Relaxed structures: Im-3m W(100) on P-6m2 MoP(10-10)

1 cell of W(100) on 1 of MoP(10-10), with [010] along [0001]; the film is strained by +2.2% and +0.7% in the plane and −0.9% along its normal. The learned potential PET-MAD placed the film on the substrate, for up to three pairs of terminations. DFT then relaxed up to 6 Å on each side of the interface, with the rest of the substrate held and the rest of the film rigid, and the same atoms of each slab alone.

The interface (Mo5P5W8), relaxed in r2SCAN+rVV10:
18
Lattice="3.18 0 0 0 3.2292 0 0 0 38.4" pbc="T T F"
Mo 3.179 3.227 6.953
P 1.589 1.611 7.656
Mo 3.179 1.614 9.56
P 1.587 0.001 10.486
Mo 0 0 12.352
P 1.59 1.615 13.284
Mo 0 1.614 15.137
P 1.59 0 16.074
Mo 0 0 17.928
P 1.59 1.614 18.888
W 0 1.615 20.717
W 1.59 0.001 22.243
W 0 1.616 23.818
W 1.59 0.001 25.357
W 0 1.616 26.942
W 1.59 0.002 28.463
W 0.003 1.617 30.108
W 1.597 0.001 31.465

The strained slab of Im-3m W(100) alone (W8), relaxed in r2SCAN+rVV10:
8
Lattice="3.18 0 0 0 3.2292 0 0 0 24" pbc="T T F"
W 0.002 1.618 6.708
W 1.591 0.004 8.069
W 0.001 1.618 9.672
W 1.591 0.004 11.211
W 0 1.618 12.795
W 1.591 0.004 14.316
W 0.003 1.619 15.961
W 1.597 0.004 17.318
